Relaxed surfaces of Ni15O16 (R-3m)

Miller indices refer to the conventional cell with roughly a = 5.9 Å, c = 29.1 Å. A slab's termination, or an adsorbate's site, needn't be the most stable one. Unless it was free, the lattice is the bulk crystal's, which may come from another functional.

A (10-14) slab (30 Ni and 32 O atoms), relaxed in r2SCAN with the first 31 atoms held:
62
Lattice="5.8591 0 0 0 11.6994 0 0 0 20.3496" pbc="T T F"
Ni 2.93 0.064 9.19
O 1.362 1.351 9.204
O 4.498 1.351 9.204
Ni 0 2.915 9.205
O 1.362 4.48 9.206
O 4.498 4.48 9.206
Ni 2.93 5.767 9.22
Ni 0 5.859 9.191
O 1.456 7.288 9.209
O 4.403 7.288 9.209
Ni 0 8.765 9.205
Ni 2.93 8.765 9.205
O 1.456 10.243 9.2
O 4.403 10.243 9.2
Ni 0 11.671 9.218
O 0 5.844 11.13
Ni 1.491 1.505 11.223
Ni 4.368 1.505 11.223
O 0 0.002 11.258
O 2.93 0.003 11.269
O 0 2.928 11.269
Ni 1.465 4.383 11.275
Ni 4.394 4.383 11.275
O 2.93 5.837 11.28
Ni 1.439 7.26 11.326
Ni 4.42 7.26 11.326
O 0 8.762 11.28
O 2.93 8.764 11.292
Ni 1.465 10.232 11.275
Ni 4.394 10.232 11.275
O 2.93 2.922 11.42
O 2.93 2.899 6.895
Ni 1.458 10.242 7.148
Ni 4.401 10.242 7.148
O 0 11.678 7.143
Ni 1.5 1.486 7.187
Ni 4.36 1.486 7.187
O 0 2.909 7.175
Ni 1.522 4.282 7.213
Ni 4.337 4.282 7.213
O 2.93 5.827 7.17
Ni 1.48 7.292 7.166
Ni 4.379 7.292 7.166
O 0 8.746 7.151
O 2.93 8.757 7.164
O 2.93 11.683 7.155
O 0 5.842 7.297
Ni 0 0.021 13.294
Ni 2.93 0.02 13.31
O 1.495 1.491 13.318
O 4.364 1.491 13.318
Ni 0 3.033 13.318
O 1.633 4.219 13.34
O 4.226 4.219 13.34
Ni 2.93 5.838 13.346
O 1.631 7.487 13.328
O 4.228 7.487 13.328
Ni 0 8.694 13.338
Ni 2.93 8.819 13.321
O 1.5 10.216 13.327
O 4.359 10.216 13.327
Ni 2.93 2.89 13.361

A (10-14) slab (30 Ni and 32 O atoms), relaxed in r2SCAN with the first 31 atoms held:
62
Lattice="5.8591 0 0 0 11.6994 0 0 0 20.3496" pbc="T T F"
Ni 2.93 2.89 5.738
Ni 0 0.021 5.806
Ni 2.93 0.02 5.79
O 1.495 1.491 5.781
O 4.364 1.491 5.781
Ni 0 3.033 5.782
O 1.633 4.219 5.76
O 4.226 4.219 5.76
Ni 2.93 5.838 5.753
O 1.631 7.487 5.771
O 4.228 7.487 5.771
Ni 0 8.694 5.762
Ni 2.93 8.819 5.779
O 1.5 10.216 5.772
O 4.359 10.216 5.772
O 2.93 2.922 7.68
O 0 0.002 7.842
O 2.93 0.003 7.83
O 0 2.928 7.831
Ni 1.465 4.383 7.825
Ni 4.394 4.383 7.825
O 2.93 5.837 7.819
Ni 1.439 7.26 7.773
Ni 4.42 7.26 7.773
O 0 8.762 7.819
O 2.93 8.764 7.808
Ni 1.465 10.232 7.825
Ni 4.394 10.232 7.825
Ni 1.491 1.505 7.877
Ni 4.368 1.505 7.877
O 0 5.844 7.97
Ni 2.93 0.072 9.919
O 1.353 1.351 9.903
O 4.506 1.351 9.903
Ni 0 2.928 9.898
O 1.36 4.494 9.882
O 4.499 4.494 9.882
Ni 2.93 5.777 9.885
Ni 0 5.859 9.88
O 1.45 7.29 9.872
O 4.409 7.29 9.872
Ni 0 8.767 9.904
Ni 2.93 8.766 9.887
O 1.452 10.242 9.9
O 4.407 10.242 9.9
Ni 0 11.674 9.93
O 0 5.845 11.781
Ni 1.501 1.495 11.921
Ni 4.358 1.495 11.921
O 0 2.917 11.926
Ni 1.52 4.291 11.88
Ni 4.339 4.291 11.88
O 2.93 5.834 11.928
Ni 1.478 7.293 11.923
Ni 4.381 7.293 11.923
O 2.93 8.757 11.929
O 0 8.747 11.953
Ni 1.461 10.241 11.958
Ni 4.398 10.241 11.958
O 0 11.679 11.984
O 2.93 11.687 11.951
O 2.93 2.909 12.203

A (10-14) slab with F added as an adsorbate (1 F, 30 Ni and 32 O atoms, net moment 0.8 μB), relaxed in r2SCAN with the first 31 atoms held:
63
Lattice="5.8591 0 0 0 11.6994 0 0 0 20.3496" pbc="T T F"
O 2.93 2.899 5.645
Ni 1.5 1.486 5.937
Ni 4.36 1.486 5.937
O 0 2.909 5.925
O 2.93 5.827 5.92
Ni 1.48 7.292 5.916
Ni 4.379 7.292 5.916
O 0 8.746 5.901
O 2.93 8.757 5.914
Ni 1.458 10.242 5.898
Ni 4.401 10.242 5.898
O 0 11.678 5.893
O 2.93 11.683 5.905
Ni 1.522 4.282 5.963
Ni 4.337 4.282 5.963
O 0 5.842 6.047
Ni 2.93 0.064 7.94
Ni 0 5.859 7.941
O 1.362 1.351 7.954
O 4.498 1.351 7.954
Ni 0 2.915 7.955
O 1.362 4.48 7.956
O 4.498 4.48 7.956
Ni 2.93 5.767 7.97
O 1.456 7.288 7.959
O 4.403 7.288 7.959
Ni 0 8.765 7.955
Ni 2.93 8.765 7.955
O 1.456 10.243 7.95
O 4.403 10.243 7.95
Ni 0 11.671 7.968
O 0 5.843 9.815
Ni 1.481 1.485 9.981
Ni 4.378 1.485 9.981
O 0 2.93 10.013
Ni 1.484 4.355 10.031
Ni 4.376 4.355 10.031
O 2.929 5.835 10.037
O 0 8.754 10.034
O 2.93 8.768 9.965
Ni 1.459 10.238 10.039
Ni 4.4 10.239 10.04
O 2.93 11.693 10.006
O 0 0.001 10.112
O 2.929 2.914 10.053
Ni 1.454 7.28 10.087
Ni 4.404 7.28 10.086
O 1.539 1.527 12.001
O 4.32 1.527 12.001
Ni 2.929 2.881 12.047
O 1.631 4.211 12.041
O 4.229 4.21 12.042
O 1.545 10.172 12.034
O 4.314 10.172 12.034
Ni 2.93 0.006 12.082
Ni 0 3.004 12.078
Ni 2.929 5.839 12.104
O 1.63 7.478 12.066
O 4.227 7.476 12.065
Ni 0 8.707 12.111
Ni 2.929 8.809 12.062
Ni 0 0.02 12.249
F 0.001 0.035 14.051

A (10-14) slab with F added as an adsorbate (1 F, 30 Ni and 32 O atoms, net moment 1 μB), relaxed in r2SCAN with the first 31 atoms held:
63
Lattice="5.8591 0 0 0 11.6994 0 0 0 20.3496" pbc="T T F"
Ni 2.93 2.89 5.738
Ni 0 0.021 5.806
Ni 2.93 0.02 5.79
O 1.495 1.491 5.781
O 4.364 1.491 5.781
Ni 0 3.033 5.782
O 1.633 4.219 5.76
O 4.226 4.219 5.76
Ni 2.93 5.838 5.753
O 1.631 7.487 5.771
O 4.228 7.487 5.771
Ni 0 8.694 5.762
Ni 2.93 8.819 5.779
O 1.5 10.216 5.772
O 4.359 10.216 5.772
O 2.93 2.922 7.68
O 0 0.002 7.842
O 2.93 0.003 7.83
O 0 2.928 7.831
Ni 1.465 4.383 7.825
Ni 4.394 4.383 7.825
O 2.93 5.837 7.819
Ni 1.439 7.26 7.773
Ni 4.42 7.26 7.773
O 0 8.762 7.819
O 2.93 8.764 7.808
Ni 1.465 10.232 7.825
Ni 4.394 10.232 7.825
Ni 1.491 1.505 7.877
Ni 4.368 1.505 7.877
O 0 5.844 7.97
Ni 2.925 0.072 9.921
O 1.33 1.331 9.909
O 4.52 1.338 9.907
Ni 0.007 2.938 9.9
O 1.408 4.456 9.865
O 4.526 4.504 9.886
Ni 0.027 5.848 9.882
Ni 2.943 5.777 9.88
O 1.439 7.281 9.871
Ni 2.914 8.771 9.888
Ni 5.851 8.764 9.895
O 1.412 10.267 9.898
O 4.413 10.269 9.9
Ni 5.849 11.674 9.933
O 4.378 7.323 10.002
O 0.08 5.79 11.756
O 2.921 0 11.946
Ni 1.497 1.499 11.931
Ni 4.355 1.504 11.926
O 0.001 2.917 11.925
Ni 1.534 4.272 11.864
Ni 4.361 4.328 11.907
O 3.008 5.905 11.884
Ni 1.481 7.296 11.944
O 5.788 8.691 11.9
O 2.856 8.821 11.885
Ni 4.397 7.288 11.977
Ni 4.375 10.221 11.97
Ni 1.447 10.262 11.965
O 5.843 11.669 11.988
O 2.939 2.92 12.186
F 4.444 7.232 13.741

A (10-14) slab (30 Ni and 32 O atoms), relaxed in r2SCAN with the first 31 atoms held:
62
Lattice="5.8591 0 0 0 11.6994 0 0 0 20.3496" pbc="T T F"
O 2.93 2.899 5.645
Ni 1.5 1.486 5.937
Ni 4.36 1.486 5.937
O 0 2.909 5.925
O 2.93 5.827 5.92
Ni 1.48 7.292 5.916
Ni 4.379 7.292 5.916
O 0 8.746 5.901
O 2.93 8.757 5.914
Ni 1.458 10.242 5.898
Ni 4.401 10.242 5.898
O 0 11.678 5.893
O 2.93 11.683 5.905
Ni 1.522 4.282 5.963
Ni 4.337 4.282 5.963
O 0 5.842 6.047
Ni 2.93 0.064 7.94
Ni 0 5.859 7.941
O 1.362 1.351 7.954
O 4.498 1.351 7.954
Ni 0 2.915 7.955
O 1.362 4.48 7.956
O 4.498 4.48 7.956
Ni 2.93 5.767 7.97
O 1.456 7.288 7.959
O 4.403 7.288 7.959
Ni 0 8.765 7.955
Ni 2.93 8.765 7.955
O 1.456 10.243 7.95
O 4.403 10.243 7.95
Ni 0 11.671 7.968
O 0 5.848 9.821
Ni 1.484 1.493 9.98
Ni 4.375 1.493 9.98
O 0 2.92 10.03
Ni 1.485 4.352 10.029
Ni 4.374 4.353 10.029
O 2.929 5.838 10.05
O 0 8.761 10.045
O 2.93 8.781 9.988
Ni 1.463 10.235 10.034
Ni 4.396 10.235 10.034
O 2.93 11.689 10.022
O 2.929 2.904 10.081
Ni 1.455 7.276 10.081
Ni 4.403 7.276 10.08
O 0 11.697 10.081
Ni 0 0.015 12.082
Ni 2.93 0.012 12.066
O 1.501 1.485 12.069
O 4.358 1.486 12.07
Ni 2.929 2.873 12.077
Ni 0 3.023 12.07
O 1.639 4.203 12.072
O 4.221 4.202 12.072
Ni 2.929 5.831 12.098
O 1.633 7.489 12.076
O 4.223 7.488 12.076
Ni 0 8.693 12.095
Ni 2.929 8.819 12.066
O 1.504 10.21 12.089
O 4.355 10.211 12.089

A (10-14) slab with H added as an adsorbate (1 H, 30 Ni and 32 O atoms, net moment 1 μB), relaxed in r2SCAN with the first 31 atoms held:
63
Lattice="5.8591 0 0 0 11.6994 0 0 0 20.3496" pbc="T T F"
O 2.93 2.899 5.645
Ni 1.5 1.486 5.937
Ni 4.36 1.486 5.937
O 0 2.909 5.925
O 2.93 5.827 5.92
Ni 1.48 7.292 5.916
Ni 4.379 7.292 5.916
O 0 8.746 5.901
O 2.93 8.757 5.914
Ni 1.458 10.242 5.898
Ni 4.401 10.242 5.898
O 0 11.678 5.893
O 2.93 11.683 5.905
Ni 1.522 4.282 5.963
Ni 4.337 4.282 5.963
O 0 5.842 6.047
Ni 2.93 0.064 7.94
Ni 0 5.859 7.941
O 1.362 1.351 7.954
O 4.498 1.351 7.954
Ni 0 2.915 7.955
O 1.362 4.48 7.956
O 4.498 4.48 7.956
Ni 2.93 5.767 7.97
O 1.456 7.288 7.959
O 4.403 7.288 7.959
Ni 0 8.765 7.955
Ni 2.93 8.765 7.955
O 1.456 10.243 7.95
O 4.403 10.243 7.95
Ni 0 11.671 7.968
O 5.858 5.853 9.817
Ni 1.504 1.494 9.985
Ni 4.384 1.492 9.996
O 0.009 2.917 10.034
Ni 1.49 4.347 10.049
Ni 4.398 4.376 10.011
O 2.919 8.777 9.988
O 5.847 8.758 10.04
Ni 1.459 10.235 10.033
Ni 4.389 10.232 10.032
O 2.932 11.692 10.025
O 2.927 5.838 10.051
Ni 1.443 7.284 10.065
Ni 4.391 7.278 10.079
O 0 11.685 10.062
O 2.972 2.928 10.163
O 1.459 1.396 12.082
O 4.428 1.439 12.101
Ni 2.915 2.843 12.139
Ni 0.067 2.903 12.066
O 1.566 4.263 12.106
O 4.433 4.433 12.111
Ni 2.791 5.864 12.087
O 1.581 7.492 12.074
O 4.189 7.466 12.083
Ni 5.826 8.696 12.09
Ni 2.902 8.808 12.067
O 1.505 10.185 12.085
O 4.325 10.171 12.087
Ni 2.938 11.697 12.069
Ni 5.858 11.684 12.079
H 5.079 5.07 12.456

A (10-14) slab with H added as an adsorbate (1 H, 30 Ni and 32 O atoms, net moment 1 μB), relaxed in r2SCAN with the first 31 atoms held:
63
Lattice="5.8591 0 0 0 11.6994 0 0 0 20.3496" pbc="T T F"
Ni 2.93 2.89 5.738
Ni 0 0.021 5.806
Ni 2.93 0.02 5.79
O 1.495 1.491 5.781
O 4.364 1.491 5.781
Ni 0 3.033 5.782
O 1.633 4.219 5.76
O 4.226 4.219 5.76
Ni 2.93 5.838 5.753
O 1.631 7.487 5.771
O 4.228 7.487 5.771
Ni 0 8.694 5.762
Ni 2.93 8.819 5.779
O 1.5 10.216 5.772
O 4.359 10.216 5.772
O 2.93 2.922 7.68
O 0 0.002 7.842
O 2.93 0.003 7.83
O 0 2.928 7.831
Ni 1.465 4.383 7.825
Ni 4.394 4.383 7.825
O 2.93 5.837 7.819
Ni 1.439 7.26 7.773
Ni 4.42 7.26 7.773
O 0 8.762 7.819
O 2.93 8.764 7.808
Ni 1.465 10.232 7.825
Ni 4.394 10.232 7.825
Ni 1.491 1.505 7.877
Ni 4.368 1.505 7.877
O 0 5.844 7.97
Ni 2.93 0.068 9.915
O 1.391 1.395 9.925
O 4.468 1.395 9.925
Ni 0 2.921 9.902
O 1.387 4.469 9.895
O 4.472 4.469 9.895
Ni 2.93 5.769 9.882
Ni 0 5.858 9.877
O 1.466 7.297 9.884
O 4.392 7.297 9.884
Ni 0 8.765 9.896
Ni 2.929 8.763 9.881
O 1.478 10.216 9.906
O 4.381 10.216 9.906
Ni 0 11.68 9.907
O 0 5.86 11.829
Ni 1.436 1.407 11.914
Ni 4.423 1.407 11.914
Ni 1.444 4.386 11.886
Ni 4.415 4.386 11.886
Ni 1.482 7.31 11.922
Ni 4.377 7.31 11.922
Ni 1.465 10.216 11.947
Ni 4.394 10.216 11.947
O 0 2.925 11.987
O 2.929 5.816 11.969
O 0 8.746 11.962
O 2.929 8.755 11.959
O 0 11.653 12.009
O 2.93 11.698 11.985
O 2.93 2.911 12.37
H 2.929 2.911 13.337

A (10-14) slab with S added as an adsorbate (30 Ni, 32 O and 1 S atoms), relaxed in r2SCAN with the first 31 atoms held:
63
Lattice="5.8591 0 0 0 11.6994 0 0 0 20.3496" pbc="T T F"
Ni 2.93 2.89 5.738
Ni 0 0.021 5.806
Ni 2.93 0.02 5.79
O 1.495 1.491 5.781
O 4.364 1.491 5.781
Ni 0 3.033 5.782
O 1.633 4.219 5.76
O 4.226 4.219 5.76
Ni 2.93 5.838 5.753
O 1.631 7.487 5.771
O 4.228 7.487 5.771
Ni 0 8.694 5.762
Ni 2.93 8.819 5.779
O 1.5 10.216 5.772
O 4.359 10.216 5.772
O 2.93 2.922 7.68
O 0 0.002 7.842
O 2.93 0.003 7.83
O 0 2.928 7.831
Ni 1.465 4.383 7.825
Ni 4.394 4.383 7.825
O 2.93 5.837 7.819
Ni 1.439 7.26 7.773
Ni 4.42 7.26 7.773
O 0 8.762 7.819
O 2.93 8.764 7.808
Ni 1.465 10.232 7.825
Ni 4.394 10.232 7.825
Ni 1.491 1.505 7.877
Ni 4.368 1.505 7.877
O 0 5.844 7.97
Ni 2.93 0.077 9.919
O 1.365 1.363 9.905
O 4.494 1.363 9.905
Ni 0 2.929 9.908
O 1.337 4.513 9.898
O 4.522 4.513 9.898
Ni 2.93 5.769 9.876
Ni 0 5.867 9.888
O 1.431 7.282 9.867
O 4.428 7.282 9.867
Ni 0 8.772 9.9
Ni 2.93 8.767 9.879
O 1.466 10.228 9.9
O 4.393 10.228 9.9
Ni 0 11.669 9.916
O 0 5.877 11.807
Ni 1.439 1.426 11.927
Ni 4.42 1.426 11.927
O 0 2.911 11.918
O 2.93 5.878 11.866
Ni 1.48 7.314 11.922
Ni 4.379 7.314 11.922
O 2.93 8.763 11.922
O 2.93 2.825 12.034
Ni 1.477 4.38 11.974
Ni 4.382 4.38 11.974
O 0 8.754 11.954
Ni 1.466 10.227 11.956
Ni 4.393 10.227 11.956
O 0 11.652 11.991
O 2.93 11.687 11.956
S 2.93 3.417 13.677

A (10-14) slab with CO2H added as an adsorbate (1 C, 1 H, 30 Ni and 34 O atoms, net moment 1 μB), relaxed in r2SCAN with the first 31 atoms held:
66
Lattice="5.8591 0 0 0 11.6994 0 0 0 20.3496" pbc="T T F"
Ni 2.93 2.89 5.738
Ni 0 0.021 5.806
Ni 2.93 0.02 5.79
O 1.495 1.491 5.781
O 4.364 1.491 5.781
Ni 0 3.033 5.782
O 1.633 4.219 5.76
O 4.226 4.219 5.76
Ni 2.93 5.838 5.753
O 1.631 7.487 5.771
O 4.228 7.487 5.771
Ni 0 8.694 5.762
Ni 2.93 8.819 5.779
O 1.5 10.216 5.772
O 4.359 10.216 5.772
O 2.93 2.922 7.68
O 0 0.002 7.842
O 2.93 0.003 7.83
O 0 2.928 7.831
Ni 1.465 4.383 7.825
Ni 4.394 4.383 7.825
O 2.93 5.837 7.819
Ni 1.439 7.26 7.773
Ni 4.42 7.26 7.773
O 0 8.762 7.819
O 2.93 8.764 7.808
Ni 1.465 10.232 7.825
Ni 4.394 10.232 7.825
Ni 1.491 1.505 7.877
Ni 4.368 1.505 7.877
O 0 5.844 7.97
Ni 2.928 0.068 9.913
O 1.389 1.401 9.922
O 4.467 1.386 9.922
Ni 5.835 2.915 9.899
O 4.428 4.435 9.897
O 1.336 4.51 9.898
Ni 2.918 5.77 9.885
Ni 5.844 5.858 9.889
O 1.502 7.323 9.891
O 4.435 7.258 9.893
Ni 0.009 8.765 9.895
Ni 2.937 8.766 9.88
O 1.482 10.222 9.905
O 4.385 10.212 9.902
Ni 0.003 11.678 9.907
Ni 1.434 1.405 11.911
Ni 4.419 1.405 11.913
Ni 1.44 4.369 11.886
Ni 4.414 4.385 11.882
O 5.856 5.855 11.867
Ni 1.478 7.326 11.934
Ni 4.378 7.316 11.928
Ni 1.468 10.218 11.946
Ni 4.397 10.22 11.943
O 5.852 2.919 11.978
O 2.927 5.813 11.985
O 2.942 8.762 11.952
O 5.858 8.755 11.955
O 0.001 11.656 12.004
O 2.928 11.698 11.983
O 2.926 2.904 12.351
H 2.906 2.926 13.317
C 1.603 5.871 14.536
O 1.512 7.027 14.471
O 1.673 4.715 14.641

A (10-14) slab with CO2H added as an adsorbate (1 C, 1 H, 30 Ni and 34 O atoms, net moment 1 μB), relaxed in r2SCAN with the first 31 atoms held:
66
Lattice="5.8591 0 0 0 11.6994 0 0 0 20.3496" pbc="T T F"
O 2.93 2.899 5.645
Ni 1.5 1.486 5.937
Ni 4.36 1.486 5.937
O 0 2.909 5.925
O 2.93 5.827 5.92
Ni 1.48 7.292 5.916
Ni 4.379 7.292 5.916
O 0 8.746 5.901
O 2.93 8.757 5.914
Ni 1.458 10.242 5.898
Ni 4.401 10.242 5.898
O 0 11.678 5.893
O 2.93 11.683 5.905
Ni 1.522 4.282 5.963
Ni 4.337 4.282 5.963
O 0 5.842 6.047
Ni 2.93 0.064 7.94
Ni 0 5.859 7.941
O 1.362 1.351 7.954
O 4.498 1.351 7.954
Ni 0 2.915 7.955
O 1.362 4.48 7.956
O 4.498 4.48 7.956
Ni 2.93 5.767 7.97
O 1.456 7.288 7.959
O 4.403 7.288 7.959
Ni 0 8.765 7.955
Ni 2.93 8.765 7.955
O 1.456 10.243 7.95
O 4.403 10.243 7.95
Ni 0 11.671 7.968
O 0 5.848 9.819
Ni 1.487 1.495 9.978
Ni 4.378 1.494 9.978
O 0 2.923 10.032
Ni 1.49 4.357 10.027
Ni 4.371 4.361 10.032
O 2.932 8.785 9.987
O 5.858 8.76 10.046
Ni 1.464 10.235 10.031
Ni 4.398 10.235 10.032
O 2.932 11.691 10.023
O 0.002 -0.001 10.077
O 2.935 2.903 10.08
O 2.927 5.84 10.057
Ni 1.459 7.273 10.075
Ni 4.399 7.269 10.079
O 1.632 7.491 12.05
Ni 0.003 0.01 12.078
Ni 2.934 0.011 12.066
O 1.507 1.489 12.065
O 4.361 1.494 12.07
Ni 2.932 2.873 12.074
Ni 0.006 3.011 12.072
O 1.641 4.197 12.051
O 4.223 4.216 12.069
O 4.223 7.473 12.066
Ni 0.002 8.694 12.096
Ni 2.93 8.817 12.061
O 1.506 10.21 12.084
O 4.36 10.206 12.088
Ni 2.91 5.827 12.191
H 4.805 5.732 13.888
C 2.927 5.832 14.067
O 4.144 5.789 14.598
O 1.915 5.882 14.692

A (10-14) slab with CO2H added as an adsorbate (1 C, 1 H, 30 Ni and 34 O atoms, net moment 0.7 μB), relaxed in r2SCAN with the first 31 atoms held:
66
Lattice="5.8591 0 0 0 11.6994 0 0 0 20.3496" pbc="T T F"
O 2.93 2.899 5.645
Ni 1.5 1.486 5.937
Ni 4.36 1.486 5.937
O 0 2.909 5.925
O 2.93 5.827 5.92
Ni 1.48 7.292 5.916
Ni 4.379 7.292 5.916
O 0 8.746 5.901
O 2.93 8.757 5.914
Ni 1.458 10.242 5.898
Ni 4.401 10.242 5.898
O 0 11.678 5.893
O 2.93 11.683 5.905
Ni 1.522 4.282 5.963
Ni 4.337 4.282 5.963
O 0 5.842 6.047
Ni 2.93 0.064 7.94
Ni 0 5.859 7.941
O 1.362 1.351 7.954
O 4.498 1.351 7.954
Ni 0 2.915 7.955
O 1.362 4.48 7.956
O 4.498 4.48 7.956
Ni 2.93 5.767 7.97
O 1.456 7.288 7.959
O 4.403 7.288 7.959
Ni 0 8.765 7.955
Ni 2.93 8.765 7.955
O 1.456 10.243 7.95
O 4.403 10.243 7.95
Ni 0 11.671 7.968
O 0 5.844 9.816
Ni 1.478 1.493 9.969
Ni 4.381 1.493 9.969
O 0 2.934 10.013
O 2.93 2.921 10.032
Ni 1.478 4.347 10.029
Ni 4.381 4.347 10.029
O 2.929 5.834 10.034
O 0 8.752 10.037
O 2.929 8.771 9.973
Ni 1.457 10.237 10.043
Ni 4.402 10.237 10.043
O 2.929 11.686 9.99
Ni 1.456 7.277 10.085
Ni 4.403 7.277 10.085
O 0 11.692 10.109
Ni 2.93 0 12.045
O 1.564 1.502 11.969
O 4.293 1.501 11.97
Ni 2.929 2.884 12.032
O 1.641 4.216 12.021
O 4.219 4.217 12.019
Ni 2.93 5.831 12.099
O 1.634 7.475 12.068
O 4.224 7.476 12.069
Ni 0 8.707 12.099
Ni 2.929 8.809 12.064
O 1.534 10.178 12.06
O 4.326 10.177 12.06
Ni 0 0.089 12.217
Ni 0 2.992 12.23
O 0.001 0.351 14.148
O 5.855 2.626 14.168
C 5.858 1.488 14.697
H 5.857 1.475 15.799

A (10-14) slab with CO2H added as an adsorbate (1 C, 1 H, 30 Ni and 34 O atoms, net moment 0.4 μB), relaxed in r2SCAN with the first 31 atoms held:
66
Lattice="5.8591 0 0 0 11.6994 0 0 0 20.3496" pbc="T T F"
Ni 2.93 2.89 5.738
Ni 0 0.021 5.806
Ni 2.93 0.02 5.79
O 1.495 1.491 5.781
O 4.364 1.491 5.781
Ni 0 3.033 5.782
O 1.633 4.219 5.76
O 4.226 4.219 5.76
Ni 2.93 5.838 5.753
O 1.631 7.487 5.771
O 4.228 7.487 5.771
Ni 0 8.694 5.762
Ni 2.93 8.819 5.779
O 1.5 10.216 5.772
O 4.359 10.216 5.772
O 2.93 2.922 7.68
O 0 0.002 7.842
O 2.93 0.003 7.83
O 0 2.928 7.831
Ni 1.465 4.383 7.825
Ni 4.394 4.383 7.825
O 2.93 5.837 7.819
Ni 1.439 7.26 7.773
Ni 4.42 7.26 7.773
O 0 8.762 7.819
O 2.93 8.764 7.808
Ni 1.465 10.232 7.825
Ni 4.394 10.232 7.825
Ni 1.491 1.505 7.877
Ni 4.368 1.505 7.877
O 0 5.844 7.97
Ni 2.93 0.058 9.916
O 1.356 1.345 9.897
O 4.503 1.345 9.897
Ni 0 2.91 9.898
O 1.311 4.533 9.872
O 4.548 4.533 9.872
Ni 2.929 5.804 9.9
Ni 0 5.859 9.887
O 1.402 7.228 9.882
O 4.457 7.228 9.882
Ni 2.93 8.749 9.903
Ni 0 8.751 9.909
O 1.463 10.229 9.886
O 4.396 10.229 9.886
Ni 0 11.663 9.93
O 0 5.795 11.758
Ni 1.504 1.492 11.915
Ni 4.356 1.492 11.915
O 0 2.917 11.915
Ni 1.518 4.307 11.891
Ni 4.341 4.307 11.891
O 2.929 5.78 11.893
O 0 8.813 11.89
O 2.93 8.764 11.884
O 2.93 11.684 11.941
Ni 1.466 10.222 11.955
Ni 4.394 10.222 11.955
O 0 11.681 11.967
Ni 1.437 7.276 12.118
Ni 4.421 7.276 12.118
O 2.93 2.907 12.172
O 1.137 7.213 14.055
O 4.721 7.213 14.055
C 0 7.206 14.593
H 0 7.186 15.695
